Crystal record: YSiO (R-3m)

The starting structure is a guess, made by putting other elements into another crystal's structure, and relaxing or resizing it with learned potentials.

How was it computed?
Structure relaxed by r2SCAN in the program VASP. Also run on that structure: G0W0@r2SCAN (VASP). Relaxed separately: PBEsol (VASP).

Computing times, on virtual CPUs of a shared Intel Xeon server
Method | k-points | One run
r2SCAN (VASP) | 7×7×7 | 2.9 min on 1 CPU
PBEsol (VASP) | 7×7×7 | 56 s on 1 CPU
mBJ (VASP) | 7×7×7 | 2.2 min on 1 CPU
MS1 (VASP) | 7×7×7 | 3.3 min on 1 CPU
PBE0-1/3 (VASP) | 4×4×4 | 4 min on 8 CPUs
HSE06 (VASP) | 4×4×4 | 5.3 min on 8 CPUs
G0W0@r2SCAN (VASP) | 4×4×4 | 34 min on 16 CPUs
evGW0@PBEsol (VASP) | 4×4×4 | 27 min on 16 CPUs
G0W0+BSE (VASP) | 9×9×9 | 2.2 h on 16 CPUs
One run is the wall time to compute the 6-atom cell from scratch, at fixed geometry with those k-points, plus any analysis of its bands, orbitals and charges, which differs between methods. Semilocal runs correct the energies, forces and stresses of HSE06 (VASP) for a coarse k-mesh, and a single run's time leaves them out. The time of a method with +BSE in its name includes its semilocal bands and screening, but not the run whose gap it borrows.

The G0W0@r2SCAN gap is rough, as its basis and k-mesh aren't fully converged. Optical values are for the mean permittivity over polarisations, from direct transitions, broadened by 0.1 eV or more, and lack excitons, local fields and phonons. They have a k-mesh of their own (12×12×12), which can leave them a few per cent off. For G0W0@r2SCAN they come from the transitions of r2SCAN, all moved by the difference between the direct gaps, which can jump by a few tenths of an eV where that gap changes its k-point or its bands. The onset of absorption is not the band gap. In tests on known crystals, it was typically 23% too low in PBEsol and 8% too low in r2SCAN. In tests on transparent crystals, the index at 589 nm was typically 11% too high in PBEsol and 6% too high in r2SCAN.

Where are the atoms?
data_YSiO
_symmetry_space_group_name_H-M 'R-3m'
_symmetry_Int_Tables_number 166
_cell_length_a 3.782
_cell_length_b 3.782
_cell_length_c 24.994
_cell_angle_alpha 90
_cell_angle_beta 90
_cell_angle_gamma 120
loop_
_atom_site_label
_atom_site_fract_x
_atom_site_fract_y
_atom_site_fract_z
O1 0 0 0.1314
Si1 0 0 0.3527
Y1 0 0 0.224

What is known of its stability?
At 0 K, PBEsol finds no imaginary vibration at the zone centre.

What does the calculation predict?
Property | r2SCAN | G0W0@r2SCAN | PBEsol
Band gap (eV) | 0.79 | 1.23 | 0.54
Formation energy (eV/atom) | −2.410 | n/a | −2.273
Volume per atom (Å³) | 17.20 | n/a | 16.81
Onset of strong absorption (10 per μm), in eV | 2.01 | 2.32 | 1.73
Reflectance at 589 nm (%) | 34.2 | 31.9 | 38.0

In r2SCAN the gap is indirect; the valence edge is mainly Si p and O p; the conduction edge is mainly Y d. The self-consistent evGW0@PBEsol in the program VASP gives a band gap of 1.13 eV. PBE0-1/3 typically makes a semiconductor's gap 1.1 eV too wide. The hybrid PBE0-1/3 in the program VASP disagrees on the band gap, giving 2.26 eV. RPA@r2SCAN in the program VASP has no result, as it didn't converge within the allowed steps.